Relaxed structures: Fm-3m LiCl(100) on P4mm BaTiO3(100)

5 cells of LiCl(100) on 4 of BaTiO3(100), with [031] along [010]; the film is strained by +0.5% and −1.0% in the plane and +0.4% along its normal. The learned potential PET-MAD placed the film on the substrate, for up to three pairs of terminations. DFT then relaxed up to 6 Å on each side of the interface, with the rest of the substrate held and the rest of the film rigid, and the same atoms of each slab alone.

The interface (20 Ba, 40 Cl, 40 Li, 60 O and 20 Ti atoms), relaxed in r2SCAN+rVV10:
180
Lattice="7.9523 0 0 0 8.0758 0 0 0 51.84" pbc="T T F"
Ba 0.01 0.02 6.634
Ba 3.986 0.02 6.634
O 1.981 1.968 6.589
O 5.957 1.968 6.589
Ba 0.01 4.058 6.634
Ba 3.986 4.058 6.634
O 1.981 6.006 6.589
O 5.957 6.006 6.589
O 3.968 1.98 8.5
O 7.944 1.98 8.5
Ti 2.004 2.074 8.482
Ti 5.98 2.074 8.482
O 1.986 3.969 8.492
O 5.962 3.969 8.492
O 3.968 6.018 8.5
O 7.944 6.018 8.5
Ti 2.004 6.112 8.482
Ti 5.98 6.112 8.482
O 1.986 8.007 8.492
O 5.962 8.007 8.492
Ba 0.004 0.014 10.54
Ba 3.98 0.014 10.54
O 1.986 1.972 10.529
O 5.962 1.972 10.529
Ba 0.004 4.052 10.54
Ba 3.98 4.052 10.54
O 1.986 6.01 10.529
O 5.962 6.01 10.529
O 0 1.974 12.5
O 3.976 1.974 12.5
Ti 1.988 2.087 12.5
Ti 5.964 2.087 12.5
O 1.988 3.953 12.5
O 5.964 3.953 12.5
O 0 6.012 12.5
O 3.976 6.012 12.5
Ti 1.988 6.125 12.5
Ti 5.964 6.125 12.5
O 1.988 7.991 12.5
O 5.964 7.991 12.5
Ba 0 0.013 14.488
Ba 3.976 0.013 14.488
O 1.988 1.974 14.488
O 5.964 1.974 14.488
Ba 0 4.051 14.488
Ba 3.976 4.051 14.488
O 1.988 6.012 14.488
O 5.964 6.012 14.488
O 0 1.974 16.476
O 3.976 1.974 16.476
Ti 1.988 2.087 16.476
Ti 5.964 2.087 16.476
O 1.988 3.953 16.476
O 5.964 3.953 16.476
O 0 6.012 16.476
O 3.976 6.012 16.476
Ti 1.988 6.125 16.476
Ti 5.964 6.125 16.476
O 1.988 7.991 16.476
O 5.964 7.991 16.476
Ba 0 0.013 18.464
Ba 3.976 0.013 18.464
O 1.988 1.974 18.464
O 5.964 1.974 18.464
Ba 0 4.051 18.464
Ba 3.976 4.051 18.464
O 1.988 6.012 18.464
O 5.964 6.012 18.464
O 0.039 1.961 20.44
Ti 1.913 2.08 20.443
Ti 5.917 2.083 20.448
O 0.033 6.018 20.439
Ti 1.918 6.151 20.44
Ti 5.92 6.154 20.443
O 1.994 7.988 20.443
O 5.986 7.99 20.443
O 4.022 1.963 20.463
O 1.987 3.936 20.452
O 5.987 3.937 20.455
O 4.014 6.026 20.453
O 1.973 1.925 22.441
O 6.044 1.933 22.437
Ba 3.954 4.052 22.366
O 1.96 6.039 22.439
O 6.019 6.051 22.436
Ba 3.952 0.011 22.503
Ba 7.93 4.056 22.487
Ba 7.928 0.016 22.578
O 4.043 2.021 24.291
O 2.093 3.938 24.306
O 5.926 3.96 24.296
O 4.014 5.907 24.308
Ti 1.957 2.154 24.361
Ti 5.852 2.169 24.358
Ti 1.921 6.094 24.364
Ti 5.829 6.103 24.361
O 0.069 5.94 24.54
O 2.062 7.905 24.546
O 5.936 7.927 24.545
O 0.107 2.004 24.552
Li 3.915 4.132 25.7
Li 7.936 5.814 26.533
Li 2.193 7.954 26.538
Li 5.9 8.044 26.538
Li 0.093 2.01 26.557
Cl 2.414 2.178 26.801
Cl 5.771 2.287 26.822
Cl 2.28 5.605 26.805
Cl 5.647 5.708 26.82
Cl 0.063 7.962 27.459
Cl 5.59 0.68 29.936
Cl 0.832 2.361 29.93
Cl 4.039 3.937 29.896
Cl 7.25 5.508 29.933
Cl 2.494 7.194 29.933
Li 0.065 7.974 29.955
Li 3.231 1.542 30.079
Li 6.4 3.114 30.076
Li 1.681 4.76 30.075
Li 4.854 6.332 30.075
Li 5.632 0.706 32.506
Cl 3.247 1.514 32.506
Li 0.861 2.321 32.506
Cl 6.428 3.129 32.506
Li 4.042 3.937 32.506
Cl 1.656 4.744 32.506
Li 7.223 5.552 32.506
Cl 4.837 6.359 32.506
Li 2.451 7.167 32.506
Cl 0.066 7.974 32.506
Cl 5.632 0.706 35.057
Li 3.247 1.514 35.057
Cl 0.861 2.321 35.057
Li 6.428 3.129 35.057
Cl 4.042 3.937 35.057
Li 1.656 4.744 35.057
Cl 7.223 5.552 35.057
Li 4.837 6.359 35.057
Cl 2.451 7.167 35.057
Li 0.066 7.974 35.057
Li 5.632 0.706 37.609
Cl 3.247 1.514 37.609
Li 0.861 2.321 37.609
Cl 6.428 3.129 37.609
Li 4.042 3.937 37.609
Cl 1.656 4.744 37.609
Li 7.223 5.552 37.609
Cl 4.837 6.359 37.609
Li 2.451 7.167 37.609
Cl 0.066 7.974 37.609
Cl 5.632 0.706 40.161
Li 3.247 1.514 40.161
Cl 0.861 2.321 40.161
Li 6.428 3.129 40.161
Cl 4.042 3.937 40.161
Li 1.656 4.744 40.161
Cl 7.223 5.552 40.161
Li 4.837 6.359 40.161
Cl 2.451 7.167 40.161
Li 0.066 7.974 40.161
Li 5.642 0.712 42.75
Cl 3.246 1.511 42.684
Li 0.87 2.327 42.75
Cl 6.427 3.127 42.684
Li 4.051 3.942 42.75
Cl 1.655 4.742 42.684
Li 7.232 5.557 42.75
Cl 4.836 6.357 42.684
Li 2.461 7.173 42.75
Cl 0.065 7.972 42.684
Li 3.25 1.516 45.118
Li 6.431 3.131 45.118
Li 1.66 4.746 45.118
Li 4.841 6.361 45.118
Li 0.069 7.976 45.118
Cl 5.634 0.704 45.295
Cl 0.863 2.319 45.295
Cl 4.043 3.935 45.295
Cl 7.224 5.55 45.295
Cl 2.453 7.165 45.295

The strained slab of Fm-3m LiCl(100) alone (40 Cl and 40 Li atoms), relaxed in r2SCAN+rVV10:
80
Lattice="7.9523 0 0 0 8.0758 0 0 0 32" pbc="T T F"
Cl 3.253 1.517 7.04
Cl 6.436 3.131 7.035
Cl 1.664 4.742 7.043
Cl 4.84 6.356 7.037
Cl 0.07 7.971 7.041
Li 5.639 0.707 7.226
Li 0.871 2.329 7.22
Li 4.05 3.946 7.224
Li 7.233 5.554 7.223
Li 2.457 7.162 7.225
Cl 5.638 0.708 9.647
Li 3.256 1.526 9.564
Cl 0.868 2.325 9.65
Li 6.439 3.137 9.569
Cl 4.049 3.939 9.648
Li 1.668 4.746 9.582
Li 4.851 6.359 9.573
Cl 2.458 7.166 9.648
Li 0.085 7.974 9.573
Cl 7.226 5.548 9.65
Li 5.638 0.71 12.175
Cl 3.252 1.517 12.175
Li 0.867 2.325 12.175
Cl 6.433 3.132 12.175
Li 4.048 3.94 12.175
Cl 1.662 4.748 12.175
Li 7.229 5.555 12.175
Cl 4.843 6.363 12.175
Li 2.457 7.17 12.175
Cl 0.072 7.978 12.175
Cl 5.638 0.71 14.727
Li 3.252 1.517 14.727
Cl 0.867 2.325 14.727
Li 6.433 3.132 14.727
Cl 4.048 3.94 14.727
Li 1.662 4.748 14.727
Cl 7.229 5.555 14.727
Li 4.843 6.363 14.727
Cl 2.457 7.17 14.727
Li 0.072 7.978 14.727
Li 5.638 0.71 17.279
Cl 3.252 1.517 17.279
Li 0.867 2.325 17.279
Cl 6.433 3.132 17.279
Li 4.048 3.94 17.279
Cl 1.662 4.748 17.279
Li 7.229 5.555 17.279
Cl 4.843 6.363 17.279
Li 2.457 7.17 17.279
Cl 0.072 7.978 17.279
Cl 5.638 0.71 19.83
Li 3.252 1.517 19.83
Cl 0.867 2.325 19.83
Li 6.433 3.132 19.83
Cl 4.048 3.94 19.83
Li 1.662 4.748 19.83
Cl 7.229 5.555 19.83
Li 4.843 6.363 19.83
Cl 2.457 7.17 19.83
Li 0.072 7.978 19.83
Li 5.648 0.715 22.419
Cl 3.252 1.515 22.354
Li 0.876 2.331 22.419
Cl 6.433 3.13 22.354
Li 4.057 3.946 22.419
Cl 1.661 4.745 22.354
Li 7.238 5.561 22.419
Cl 4.842 6.36 22.354
Li 2.467 7.176 22.419
Cl 0.071 7.976 22.354
Li 3.256 1.519 24.788
Li 6.437 3.135 24.788
Li 1.665 4.75 24.788
Li 4.846 6.365 24.788
Li 0.075 7.98 24.788
Cl 5.64 0.708 24.965
Cl 0.868 2.323 24.965
Cl 4.049 3.938 24.965
Cl 7.23 5.553 24.965
Cl 2.459 7.168 24.965

The interface (20 Ba, 40 Cl, 40 Li, 60 O and 20 Ti atoms), relaxed in r2SCAN+rVV10:
180
Lattice="7.9523 0 0 0 8.0758 0 0 0 53.76" pbc="T T F"
O 0.096 1.929 7.343
O 4.073 1.929 7.343
O 0.096 5.967 7.343
O 4.073 5.967 7.343
O 2.035 3.887 7.365
O 6.011 3.887 7.365
O 2.035 7.925 7.365
O 6.011 7.925 7.365
Ti 1.912 2.096 7.475
Ti 5.888 2.096 7.475
Ti 1.912 6.134 7.475
Ti 5.888 6.134 7.475
Ba 3.957 0.009 9.276
Ba 7.934 0.009 9.276
Ba 3.957 4.047 9.276
Ba 7.934 4.047 9.276
O 2.011 1.966 9.355
O 5.987 1.966 9.355
O 2.011 6.004 9.355
O 5.987 6.004 9.355
O 0.048 1.962 11.343
O 4.024 1.962 11.343
O 2.007 3.935 11.345
O 5.984 3.935 11.345
O 0.048 6 11.343
O 4.024 6 11.343
O 2.007 7.973 11.345
O 5.984 7.973 11.345
Ti 1.919 2.101 11.361
Ti 5.895 2.101 11.361
Ti 1.919 6.139 11.361
Ti 5.895 6.139 11.361
Ba 0 0.013 13.329
Ba 3.976 0.013 13.329
O 1.988 1.974 13.329
O 5.964 1.974 13.329
Ba 0 4.051 13.329
Ba 3.976 4.051 13.329
O 1.988 6.012 13.329
O 5.964 6.012 13.329
O 0 1.974 15.317
O 3.976 1.974 15.317
Ti 1.988 2.087 15.317
Ti 5.964 2.087 15.317
O 1.988 3.953 15.317
O 5.964 3.953 15.317
O 0 6.012 15.317
O 3.976 6.012 15.317
Ti 1.988 6.125 15.317
Ti 5.964 6.125 15.317
O 1.988 7.991 15.317
O 5.964 7.991 15.317
Ba 0 0.013 17.305
Ba 3.976 0.013 17.305
O 1.988 1.974 17.305
O 5.964 1.974 17.305
Ba 0 4.051 17.305
Ba 3.976 4.051 17.305
O 1.988 6.012 17.305
O 5.964 6.012 17.305
O 0 1.974 19.293
O 3.976 1.974 19.293
Ti 1.988 2.087 19.293
Ti 5.964 2.087 19.293
O 1.988 3.953 19.293
O 5.964 3.953 19.293
O 0 6.012 19.293
O 3.976 6.012 19.293
Ti 1.988 6.125 19.293
Ti 5.964 6.125 19.293
O 1.988 7.991 19.293
O 5.964 7.991 19.293
Ba 0.004 0.005 21.26
Ba 3.968 0.004 21.258
O 1.976 1.973 21.26
O 5.961 1.988 21.318
Ba 0.007 4.056 21.261
Ba 3.969 4.058 21.262
O 1.99 6.006 21.252
O 5.969 6.012 21.259
O 3.976 1.992 23.303
O 7.913 1.988 23.332
Ti 1.998 2.069 23.325
Ti 5.97 2.077 23.278
O 1.98 3.967 23.29
O 5.963 3.959 23.329
O 0.002 6.018 23.277
O 3.988 6.024 23.27
Ti 1.976 6.109 23.303
Ti 5.959 6.124 23.322
O 1.977 8.01 23.268
O 5.965 8.033 23.312
Ba 0.012 0.014 25.192
O 1.975 1.943 25.18
Ba 0.01 4.086 25.196
Ba 3.959 4.065 25.185
O 2.007 6.009 25.168
O 5.981 6.037 25.188
Ba 3.958 8.063 25.154
O 5.909 1.994 25.377
Li 5.83 2.098 27.172
Cl 5.968 4.404 28.275
Cl 7.641 1.235 28.376
Cl 2.691 3.046 28.375
Cl 1.061 6.145 28.425
Cl 4.311 7.698 28.372
Li 2.057 0.675 28.612
Li 3.402 5.385 28.648
Li 6.626 6.769 28.569
Li 0.4 3.737 28.753
Cl 1.933 0.507 31.013
Li 7.435 1.287 30.987
Cl 5.117 2.097 31.05
Li 2.807 2.92 30.964
Li 5.873 4.43 30.991
Cl 3.523 5.354 31.023
Li 1.111 6.176 30.984
Cl 6.676 6.923 30.998
Li 4.339 7.834 30.999
Cl 0.337 3.715 31.069
Li 1.92 0.497 33.568
Cl 7.487 1.304 33.568
Li 5.101 2.112 33.568
Cl 2.715 2.92 33.568
Li 0.33 3.727 33.568
Cl 5.896 4.535 33.568
Li 3.51 5.342 33.568
Cl 1.125 6.15 33.568
Li 6.691 6.958 33.568
Cl 4.306 7.765 33.568
Cl 1.92 0.497 36.119
Li 7.487 1.304 36.119
Cl 5.101 2.112 36.119
Li 2.715 2.92 36.119
Cl 0.33 3.727 36.119
Li 5.896 4.535 36.119
Cl 3.51 5.342 36.119
Li 1.125 6.15 36.119
Cl 6.691 6.958 36.119
Li 4.306 7.765 36.119
Li 1.92 0.497 38.671
Cl 7.487 1.304 38.671
Li 5.101 2.112 38.671
Cl 2.715 2.92 38.671
Li 0.33 3.727 38.671
Cl 5.896 4.535 38.671
Li 3.51 5.342 38.671
Cl 1.125 6.15 38.671
Li 6.691 6.958 38.671
Cl 4.306 7.765 38.671
Cl 1.92 0.497 41.223
Li 7.487 1.304 41.223
Cl 5.101 2.112 41.223
Li 2.715 2.92 41.223
Cl 0.33 3.727 41.223
Li 5.896 4.535 41.223
Cl 3.51 5.342 41.223
Li 1.125 6.15 41.223
Cl 6.691 6.958 41.223
Li 4.306 7.765 41.223
Cl 7.486 1.302 43.746
Cl 2.714 2.917 43.746
Cl 5.895 4.532 43.746
Cl 1.124 6.148 43.746
Cl 4.305 7.763 43.746
Li 1.929 0.503 43.812
Li 5.11 2.118 43.812
Li 0.339 3.733 43.812
Li 3.52 5.348 43.812
Li 6.701 6.963 43.812
Li 7.49 1.306 46.18
Li 2.719 2.922 46.18
Li 5.9 4.537 46.18
Li 1.128 6.152 46.18
Li 4.309 7.767 46.18
Cl 1.921 0.495 46.357
Cl 5.102 2.11 46.357
Cl 0.331 3.725 46.357
Cl 3.512 5.34 46.357
Cl 6.693 6.956 46.357
